Relaxed crystal structures

HoSbTe3 (R-3m), relaxed in r2SCAN+rVV10:
{"group": "R-3m", "cell": {"a": 4.311, "c": 62.605}, "sites": [["Ho", "6c", 0, 0, 0.0518], ["Sb", "6c", 0, 0, 0.4492], ["Te", "6c", 0, 0, 0.36], ["Te", "6c", 0, 0, 0.7502], ["Te", "6c", 0, 0, 0.1421]]}
